Relaxed surfaces of NaBa4Sb3O12 (Im-3m)

Miller indices refer to the conventional cell with roughly a = 8.3 Å. A slab's termination, or an adsorbate's site, needn't be the most stable one. Unless it was free, the lattice is the bulk crystal's, which may come from another functional.

A (211) slab (12 Ba, 3 Na, 36 O and 9 Sb atoms), relaxed in r2SCAN with the first 26 atoms held:
60
Lattice="7.1884 0 0 0 11.7387 0 0 0 27.5082" pbc="T T F"
O 3.487 0 11.908
Sb 0 2.935 12.06
Ba 3.594 2.935 12.06
Sb 0 8.804 12.06
Ba 3.594 8.804 12.06
O 3.702 5.869 12.212
O 6.098 1.599 12.831
O 6.098 10.14 12.831
O 5.99 4.402 12.907
O 5.99 7.337 12.907
Ba 1.198 0 13.754
Na 4.792 0 13.754
O 1.198 2.935 13.754
Ba 1.198 5.869 13.754
Sb 4.792 5.869 13.754
O 1.198 8.804 13.754
O 3.594 4.402 14.601
O 3.594 7.337 14.601
O 3.487 1.599 14.677
O 3.487 10.14 14.677
O 5.883 5.869 15.296
Sb 2.396 2.935 15.448
Ba 5.99 2.935 15.448
Sb 2.396 8.804 15.448
Ba 5.99 8.804 15.448
O 6.098 0 15.601
O 6.136 8.509 7.48
Ba 1.244 9.056 8.722
Sb 4.848 8.691 8.789
O 1.079 11.506 8.991
O 3.742 10.181 9.076
O 3.729 7.235 9.189
O 3.511 1.499 9.633
Ba 5.822 0.433 10.249
Sb 2.317 0.24 10.354
Na 2.413 5.859 10.416
O 5.959 8.808 10.359
O 5.996 3.094 10.521
Ba 6.091 5.637 10.474
O 0.967 7.392 11.165
O 1.308 10.086 11.249
O 1.126 1.417 11.355
O 1.149 4.352 11.408
O 1.248 4.352 16.1
O 1.271 1.417 16.153
O 1.429 7.392 16.343
O 1.088 10.086 16.259
O 3.589 3.094 16.987
Ba 3.493 5.637 17.034
Na 7.172 5.859 17.092
O 3.625 8.808 17.149
Sb 0.08 0.24 17.154
Ba 3.763 0.433 17.259
O 6.074 1.499 17.875
O 5.855 7.235 18.319
O 5.842 10.181 18.433
O 1.317 11.506 18.518
Sb 4.737 8.691 18.719
Ba 1.152 9.056 18.786
O 3.449 8.509 20.028

A (100) slab (12 Ba, 3 Na, 36 O and 9 Sb atoms), relaxed in r2SCAN:
60
Lattice="8.3005 0 0 0 8.3005 0 0 0 28.2507" pbc="T T F"
O 4.15 0 8.01
Ba 6.19 1.682 8.035
Ba 2.111 6.618 8.035
O 0 0 8.088
O 6.535 4.088 9.336
O 1.766 4.212 9.336
Sb 4.15 0 9.945
Na 4.15 4.15 9.93
Sb 0 0 9.989
Sb 0 4.15 9.988
O 6.248 0.002 10.088
O 4.303 1.904 10.116
O 8.214 2.096 10.067
O 0.087 6.204 10.067
O 3.997 6.397 10.116
O 2.052 8.298 10.088
O 0 0 11.891
Ba 2.115 2.021 11.996
O 0 4.15 11.972
Ba 6.186 6.279 11.996
O 4.15 0 12.098
Ba 6.226 1.995 12.1
Ba 2.074 6.305 12.1
O 4.15 4.15 12.227
Na 0 0 14.125
O 2.25 0 14.125
Sb 4.15 0 14.125
O 6.05 0 14.125
O 4.15 2.085 14.125
O 0 2.276 14.125
Sb 0 4.15 14.125
O 2.057 4.15 14.125
Sb 4.15 4.15 14.125
O 6.243 4.15 14.125
O 0 6.025 14.125
O 4.15 6.216 14.125
O 4.15 4.15 16.024
O 4.15 0 16.153
Ba 2.074 1.995 16.151
Ba 6.226 6.305 16.151
Ba 6.186 2.021 16.255
O 0 4.15 16.279
Ba 2.115 6.279 16.255
O 0 0 16.36
O 3.997 1.904 18.134
O 4.303 6.397 18.134
O 2.052 0.002 18.163
O 0.087 2.096 18.183
O 8.214 6.204 18.183
O 6.248 8.298 18.163
Sb 0 0 18.262
Sb 4.15 0 18.306
Sb 0 4.15 18.263
Na 4.15 4.15 18.32
O 1.766 4.088 18.915
O 6.535 4.212 18.915
O 0 0 20.163
O 4.15 0 20.24
Ba 2.111 1.682 20.216
Ba 6.19 6.618 20.216

A (210) slab (24 Ba, 6 Na, 72 O and 18 Sb atoms), relaxed in r2SCAN:
120
Lattice="8.3005 0 0 0 18.5605 0 0 0 26.9363" pbc="T T F"
O 8.085 17.945 6.951
Ba 6.2 1.412 7.709
O 4.052 14.909 8.014
Ba 2.02 10.335 8.103
O 4.059 5.616 8.155
O 2.291 7.833 8.322
O 4.485 2.714 8.624
Sb 0.311 17.268 8.562
Na 8.219 7.525 8.815
O 2.274 17.379 8.767
O 5.359 17.783 8.812
Sb 4.049 7.343 8.913
O 5.933 7.55 8.889
O 0.103 12.069 8.91
Sb 4.003 16.536 8.873
O 8.106 2.746 8.954
Ba 2.396 3.893 9.044
O 3.951 12.018 8.966
O 8.219 15.564 9.227
Ba 6.199 13.602 9.437
Ba 6.027 4.56 9.664
O 3.919 9.312 9.8
Ba 1.978 13.788 9.816
O 0.124 9.406 9.957
O 8.204 18.398 10.03
Sb 4.12 11.119 10.644
Sb 8.23 11.166 10.639
Na 4.137 1.816 10.684
Sb 8.244 1.929 10.71
O 6.169 11.155 10.655
O 4.013 16.08 10.724
O 1.835 1.771 10.807
O 8.266 6.432 10.754
O 3.925 6.708 10.797
O 2.039 11.212 10.801
O 6.362 1.723 10.882
O 4.022 3.94 11.509
Ba 6.189 8.375 11.467
O 8.176 12.852 11.543
O 4.174 13.097 11.487
O 8.217 3.698 11.711
Ba 1.988 8.392 11.666
Ba 6.156 17.697 11.716
Ba 1.978 17.732 11.861
O 6.132 5.598 12.397
Sb 8.24 5.569 12.431
O 4.156 10.379 12.39
O 2.18 14.844 12.365
Sb 4.029 5.568 12.482
O 5.963 14.964 12.46
O 1.976 5.611 12.634
O 8.195 10.274 12.614
Sb 4.071 14.833 12.569
Na 8.225 14.808 12.613
O 4.01 0.714 12.72
O 8.285 0.991 12.679
Ba 2.026 2.793 13.442
O 8.154 7.493 13.379
Ba 6.166 12.086 13.434
Ba 6.177 2.775 13.494
O 4.089 7.213 13.483
Ba 2.016 12.042 13.502
O 8.24 16.916 13.454
O 4.004 16.636 13.557
O 8.161 4.854 14.217
O 4.135 4.577 14.257
Na 4.074 9.32 14.323
O 4.045 13.855 14.323
O 6.126 18.517 14.303
Sb 8.221 9.295 14.368
Sb 4.09 -0.001 14.505
Sb 8.179 0 14.454
O 1.812 9.164 14.476
O 0.005 13.75 14.546
O 1.982 18.53 14.539
O 6.33 9.284 14.571
Ba 6.128 6.396 15.075
O 4.067 1.87 15.225
Ba 2.005 6.431 15.22
Ba 6.138 15.736 15.27
O 8.172 1.628 15.428
O 0.024 11.032 15.449
O 4.026 11.277 15.393
Ba 2.039 15.753 15.469
O 2.212 3.845 16.054
O 5.985 3.797 16.13
O 6.189 12.917 16.135
O 8.075 17.42 16.139
Sb 4.094 3.639 16.227
O 8.164 8.049 16.212
O 4.116 17.697 16.182
Na 8.287 3.752 16.252
O 2.019 12.974 16.281
Sb 4.079 12.963 16.297
Sb 8.27 13.01 16.292
O 4.054 5.73 16.907
O 4.274 14.722 16.98
Ba 6.128 10.341 17.121
O 8.07 14.817 17.136
Ba 1.877 1.008 17.273
Ba 2.049 10.526 17.5
O 4.069 8.564 17.709
Ba 6.547 1.675 17.892
O 3.955 2.822 17.983
O 4.253 12.06 18.026
O 8.101 12.111 17.971
O 1.783 16.579 18.047
Sb 8.199 16.785 18.023
O 1.209 6.346 18.124
Sb 8.153 7.592 18.063
Na 4.069 16.603 18.121
O 6.424 6.749 18.169
O 0.334 2.854 18.312
Sb 4.461 6.861 18.375
O 6.441 16.295 18.615
Ba 6.17 13.793 18.833
O 8.209 18.513 18.781
O 8.202 9.22 18.922
Ba 2.049 4.156 19.228
O 3.935 6.184 19.986

A (321) slab (20 Ba, 5 Na, 60 O and 15 Sb atoms), relaxed in r2SCAN with the first 41 atoms held:
100
Lattice="7.1884 0 0 -2.3961 17.9311 0 0 0 28.4562" pbc="T T F"
O 3.487 11.642 11.882
O 3.594 0.961 12.337
O 1.306 5.587 12.287
O 3.594 14.409 12.337
O -1.091 9.897 12.486
Na 0 3.842 12.891
Ba 3.594 3.842 12.891
O 1.198 8.325 12.891
Ba -1.198 12.808 12.891
Sb 2.396 12.808 12.891
O 3.594 17.291 12.891
O -1.306 15.718 13.297
O 3.594 6.724 13.446
O 1.198 11.207 13.446
O 5.883 2.098 13.496
O 1.306 13.974 13.901
Ba 1.198 0.64 14.001
Sb 4.792 0.64 14.001
Sb 0 9.606 14.001
Ba 3.594 9.606 14.001
O 5.883 5.238 14.1
O 1.306 17.114 14.505
O 5.99 8.005 14.555
O 3.594 12.488 14.555
O 1.306 3.493 14.705
O 3.594 1.921 15.11
Ba 1.198 6.404 15.11
Sb 4.792 6.404 15.11
O -1.198 10.887 15.11
Na 0 15.37 15.11
Ba 3.594 15.37 15.11
O 1.091 9.315 15.515
O 5.99 0.32 15.664
O 3.594 4.803 15.664
O -1.306 13.625 15.714
O 3.702 7.57 16.119
Sb 2.396 3.202 16.219
Ba 5.99 3.202 16.219
Ba 1.198 12.168 16.219
Sb 4.792 12.168 16.219
O -1.306 16.765 16.319
O 3.34 4.615 8.11
O -1.439 14.127 8.261
Na 2.25 16.507 8.645
Ba -1.15 16.84 8.629
O 1.327 14.501 8.826
O 5.948 5.897 8.942
O 1.056 1.43 9.14
Ba 1.083 4.8 9.418
Sb 4.593 4.688 9.479
Sb -0.156 13.554 9.567
Ba 3.624 13.493 9.656
O 1.014 17.86 9.725
O -0.859 11.813 9.895
O 3.791 16.152 10.142
O 3.651 2.819 10.207
O 1.198 7.484 10.282
Sb 2.391 1.38 10.562
Na 4.849 10.221 10.734
Ba 6.023 1.466 10.768
O 5.866 4.034 10.827
O 3.628 5.744 10.833
Ba 1.228 10.044 10.776
O -1.084 14.681 10.877
O 1.234 13.087 11.171
O -1.237 17.497 11.23
O 3.537 8.605 11.407
Ba 6.059 6.889 11.717
Sb 2.415 7.067 11.741
O 1.294 2.354 11.782
Sb 4.771 16.049 11.809
Ba 1.128 16.096 11.939
O 6.135 6.125 16.58
O 1.258 1.5 16.699
O 3.827 10.617 16.835
O 1.381 14.73 16.948
Sb 7.137 0.077 17.201
O 1.216 4.503 17.255
Ba 5.975 8.871 17.308
O 3.651 13.295 17.327
Na 2.317 8.865 17.39
Ba 3.698 0.299 17.625
O 3.562 2.912 17.687
O 3.669 16.297 17.726
O -1.096 11.871 17.907
O 1.28 7.002 18.248
Sb -0.188 5.8 18.344
O 6.153 1.105 18.374
Ba -1.153 14.861 18.358
Ba 3.592 5.439 18.576
Sb 2.377 15.015 18.561
O 6.038 4.273 18.804
O 1.253 10.358 18.839
O 5.714 7.058 19.072
O 1.055 16.176 19.258
O 1.033 13.188 19.431
Sb 0.014 11.603 19.477
Ba 3.571 11.829 19.575
O 3.633 14.359 19.8
O -1.287 11.316 20.746

A (310) slab (16 Ba, 4 Na, 48 O and 12 Sb atoms), relaxed in r2SCAN with the first 30 atoms held:
80
Lattice="8.3005 0 0 -4.1502 13.1242 0 0 0 26.1227" pbc="T T F"
O 4.15 11.215 11.484
O 0 4.593 11.661
O 4.15 4.77 11.719
O 0 11.156 11.661
Ba 2.075 0 12.317
Ba 6.225 0 12.317
O -2.075 6.562 12.317
Sb 0 6.562 12.317
O 2.075 6.562 12.317
Sb 4.15 6.562 12.317
O 4.15 8.354 12.914
O 0 1.969 12.973
O 0 8.531 12.973
O 4.15 1.91 13.15
Ba 2.075 3.937 13.629
Ba 6.225 3.937 13.629
O -1.889 10.499 13.629
Sb 0 10.499 13.629
O 1.889 10.499 13.629
Na 4.15 10.499 13.629
O 0 5.965 14.109
O 4.15 5.906 14.285
O 0 12.468 14.285
O 4.15 12.645 14.344
Sb 0 1.312 14.942
O 2.075 1.312 14.942
Sb 4.15 1.312 14.942
O 6.225 1.312 14.942
Ba -2.075 7.875 14.942
Ba 2.075 7.875 14.942
O 2.477 7.386 7.976
O 5.824 7.386 7.976
O 4.15 12.701 7.977
Na 0 7.938 8.3
Ba 2.064 1.474 8.549
Ba 6.236 1.474 8.549
Sb 4.15 7.985 8.516
O 4.15 3.364 8.787
O 0 3.217 9.127
O 4.15 9.793 9.114
O 0 9.941 9.084
Ba 2.209 5.013 9.713
Ba 6.091 5.013 9.713
Sb 4.15 11.87 9.664
O 4.15 0.437 9.774
Sb 0 11.66 9.772
O -2.042 11.84 9.762
O 2.042 11.84 9.762
O 4.15 7.176 10.295
O 0 0.645 10.452
O 0 7.149 10.484
Sb 0 2.63 11.045
O 1.92 2.568 11.009
Na 4.15 2.592 11.031
O 6.38 2.568 11.009
Ba -2.097 9.221 11.161
Ba 2.097 9.221 11.161
O 0 3.177 15.468
O 4.15 3.229 15.484
O 0 9.834 15.509
O 4.15 9.688 15.619
O 2.262 5.145 16.132
O 6.038 5.145 16.132
Na 0 5.368 16.247
Sb 4.15 5.253 16.413
Ba -2.175 11.834 16.533
Ba 2.175 11.834 16.533
O 0 0.799 16.848
O 4.15 0.8 16.798
O 0 7.418 16.907
O 4.15 7.219 16.956
Ba 2.145 2.712 17.361
Ba 6.156 2.712 17.361
Sb 4.15 9.135 17.423
O -2.083 9.157 17.393
Sb 0 9.202 17.409
O 2.083 9.157 17.393
O 4.15 4.229 18.045
O 0 10.935 18.088
O 4.15 10.827 18.248

A (411) slab (24 Ba, 6 Na, 72 O and 18 Sb atoms), relaxed in r2SCAN with the first 49 atoms held:
120
Lattice="11.7387 0 0 -5.8693 12.4507 0 0 0 28.0278" pbc="T T F"
Ba 2.935 4.842 11.813
Ba 8.804 4.842 11.813
Na 0 11.067 11.813
Sb 5.869 11.067 11.813
O 5.869 4.78 11.989
O 1.467 0 12.302
O 10.271 0 12.302
O 4.27 0.124 12.346
O 7.468 0.124 12.346
Sb 2.935 1.383 12.791
Sb 8.804 1.383 12.791
O -2.935 7.609 12.791
Ba 0 7.609 12.791
O 2.935 7.609 12.791
Ba 5.869 7.609 12.791
O 1.599 2.643 13.236
O 10.14 2.643 13.236
O 4.402 2.767 13.28
O 7.337 2.767 13.28
O 5.869 10.438 13.594
Na 0 4.15 13.769
Sb 5.869 4.15 13.769
Ba -2.935 10.376 13.769
Ba 2.935 10.376 13.769
O 0 10.314 13.945
O 4.402 5.534 14.258
O 7.337 5.534 14.258
O -1.599 5.658 14.302
O 1.599 5.658 14.302
Ba 0 0.692 14.748
O 2.935 0.692 14.748
Ba 5.869 0.692 14.748
O 8.804 0.692 14.748
Sb -2.935 6.917 14.748
Sb 2.935 6.917 14.748
O 4.27 8.176 15.193
O 7.468 8.176 15.193
O -1.467 8.3 15.237
O 1.467 8.3 15.237
O 5.869 3.521 15.55
Ba 2.935 3.459 15.726
Ba 8.804 3.459 15.726
Sb 0 9.684 15.726
Na 5.869 9.684 15.726
O 0 3.396 15.901
O -1.467 11.067 16.215
O 1.467 11.067 16.215
O -4.27 11.192 16.259
O 4.27 11.192 16.259
Na 0.249 0.41 8.017
O 2.324 1.265 8.042
O 0.209 6.362 8.093
Ba 2.716 6.371 8.066
O 7.642 1.373 8.459
O 10.42 1.688 8.551
O 4.255 3.93 8.702
O 2.943 8.907 8.894
Sb 8.887 2.713 8.98
Sb 2.793 2.807 8.952
Ba 5.992 8.93 9.142
O -2.994 9.146 9.051
Ba -0.094 9.154 9.08
O 1.458 4.109 9.244
O 7.556 3.971 9.434
O -1.492 4.202 9.491
O -0.112 11.65 9.609
Na 5.978 5.388 9.839
Sb -0.157 5.596 9.784
Ba 2.623 11.725 9.75
Ba -2.642 11.642 9.927
O 5.909 11.596 9.944
O 4.287 6.954 10.307
O 1.525 6.862 10.38
O -1.426 6.977 10.436
Ba 6.01 1.84 10.547
O 7.336 7.103 10.486
O 3.023 2.112 10.749
Sb -2.946 8.297 10.812
Sb 2.946 8.29 10.789
O 8.884 2.043 10.901
Ba -0.104 2.157 10.968
O 1.602 9.543 11.301
O 4.457 9.617 11.303
O -1.595 9.527 11.401
O -4.423 9.704 11.401
O 0.087 4.888 11.548
O 3.058 6.083 16.644
Ba 5.918 6.168 16.615
O 8.781 6.233 16.656
Sb 2.933 0.011 16.752
Sb 8.801 0.031 16.766
Ba -0.01 6.295 16.847
O 7.343 1.235 17.053
O 1.507 1.418 17.143
O 10.299 1.39 17.124
O 4.313 1.309 17.188
O -0.009 9.152 17.559
Sb -0.086 2.815 17.716
Na 5.934 2.873 17.73
Ba 2.913 9.099 17.724
Ba -2.886 9.094 17.756
O -1.478 4.213 18.052
O 1.496 4.152 18.119
O 7.465 4.356 18.258
Ba 0.105 11.827 18.446
Sb 2.885 5.566 18.539
Sb 8.849 5.561 18.526
O 2.85 11.661 18.545
O 5.808 9.301 18.594
O -2.889 11.841 18.635
Ba 5.721 11.889 18.584
O 4.113 4.143 18.682
O 4.43 6.897 18.87
O 7.372 7.021 18.944
O 1.684 6.886 19.022
O -1.667 6.838 19.07
O 0.181 2.014 19.412
Ba 2.725 2.02 19.469
Sb 5.85 7.823 19.78
O 5.774 8.034 21.578

A (510) slab (28 Ba, 7 Na, 84 O and 21 Sb atoms), relaxed in r2SCAN with the first 56 atoms held:
140
Lattice="8.3005 0 0 -4.1502 21.1622 0 0 0 27.195" pbc="T T F"
Ba 2.075 9.767 11.563
Ba 6.225 9.767 11.563
O -2.075 20.348 11.563
Sb 0 20.348 11.563
O 2.075 20.348 11.563
Sb 4.15 20.348 11.563
O 4.15 11.839 11.787
O 4.15 1.038 11.933
O 0 1.221 11.97
O 0 11.802 11.97
Sb 0 3.256 12.377
O 1.889 3.256 12.377
Na 4.15 3.256 12.377
O 6.412 3.256 12.377
Ba -2.075 13.837 12.377
Ba 2.075 13.837 12.377
O 0 5.291 12.784
O 4.15 5.473 12.82
O 4.15 15.872 12.784
O 0 15.835 12.966
Sb 0 7.325 13.191
O 2.075 7.325 13.191
Sb 4.15 7.325 13.191
O 6.225 7.325 13.191
Ba -2.075 17.906 13.191
Ba 2.075 17.906 13.191
O 4.15 19.978 13.415
O 4.15 9.178 13.561
O 0 9.36 13.598
O 0 19.941 13.598
Ba 2.075 0.814 14.004
Ba 6.225 0.814 14.004
O -1.889 11.395 14.004
Sb 0 11.395 14.004
O 1.889 11.395 14.004
Na 4.15 11.395 14.004
O 0 2.849 14.411
O 0 13.43 14.411
O 4.15 13.613 14.448
O 4.15 2.812 14.594
Ba 2.075 4.884 14.818
Ba 6.225 4.884 14.818
O -2.075 15.465 14.818
Sb 0 15.465 14.818
O 2.075 15.465 14.818
Sb 4.15 15.465 14.818
O 0 6.955 15.043
O 4.15 6.918 15.225
O 4.15 17.317 15.189
O 0 17.5 15.225
Ba 2.075 8.953 15.632
Ba 6.225 8.953 15.632
O -1.889 19.534 15.632
Sb 0 19.534 15.632
O 1.889 19.534 15.632
Na 4.15 19.534 15.632
O 4.15 2.408 7.769
O 0 2.281 7.976
O 4.15 12.942 8.152
Sb 0 4.082 8.439
O 2.079 4.145 8.422
O 6.221 4.145 8.422
Sb 4.15 4.171 8.425
Ba -2.134 14.789 8.479
Ba 2.134 14.789 8.479
O 0 16.81 8.459
O 0 5.927 8.696
O 4.15 6.119 8.666
Na 0 8.179 8.783
O 4.15 16.612 8.807
O 2.302 8.168 9.125
O 5.999 8.168 9.125
Sb 4.15 8.165 9.225
Ba -1.922 18.599 9.26
Ba 1.922 18.599 9.26
O 4.15 10.189 9.634
O 0 10.321 9.561
O 0 20.575 9.601
O 4.15 20.605 9.672
Ba 2.158 1.604 9.752
Ba 6.143 1.604 9.752
Sb 4.15 12.168 9.88
O 0 14.009 9.868
Sb 0 12.106 10.023
O -2.03 12.318 10
O 2.03 12.318 10
O 4.15 3.787 10.269
O 0 3.685 10.388
O 4.15 14.263 10.488
Ba 2.058 5.718 10.724
Ba 6.243 5.718 10.724
Na 0 16.252 10.748
O -2.223 16.25 10.801
O 2.223 16.25 10.801
Sb 4.15 16.281 10.762
O 4.15 7.741 11.18
O 4.15 18.27 11.208
O 0 7.742 11.339
O 0 18.433 11.317
O 0 0.572 16.026
O 0 11.04 16.023
O 4.15 0.404 16.083
O 4.15 11.061 16.237
Sb 4.15 2.412 16.445
Ba -2.079 12.978 16.385
Ba 2.079 12.978 16.385
Sb 0 2.439 16.485
O 2.077 2.414 16.476
O 6.223 2.414 16.476
O 0 15.082 16.704
O 4.15 4.392 16.8
O 0 4.326 16.898
O 4.15 15.092 16.883
O 2.25 6.407 17.169
O 6.051 6.407 17.169
Na 0 6.648 17.236
Ba -2.168 17.356 17.247
Ba 2.168 17.356 17.247
Sb 4.15 6.521 17.367
O 4.15 8.579 17.562
O 0 19.116 17.587
O 0 8.807 17.743
O 4.15 19.117 17.929
Ba -2.242 21.058 17.904
Ba 2.242 21.058 17.904
Sb 0 10.644 17.983
O -2.083 10.654 18.011
O 2.083 10.654 18.011
Sb 4.15 10.51 18.051
O 0 1.976 18.41
O 4.15 2.111 18.364
O 0 12.458 18.428
O 4.15 12.716 18.524
Ba 2.17 4.124 18.666
Ba 6.131 4.124 18.666
Sb 4.15 14.595 18.783
Na 0 14.562 19.003
O 4.15 5.757 19.152
O -2.473 15.279 19.217
O 2.473 15.279 19.217
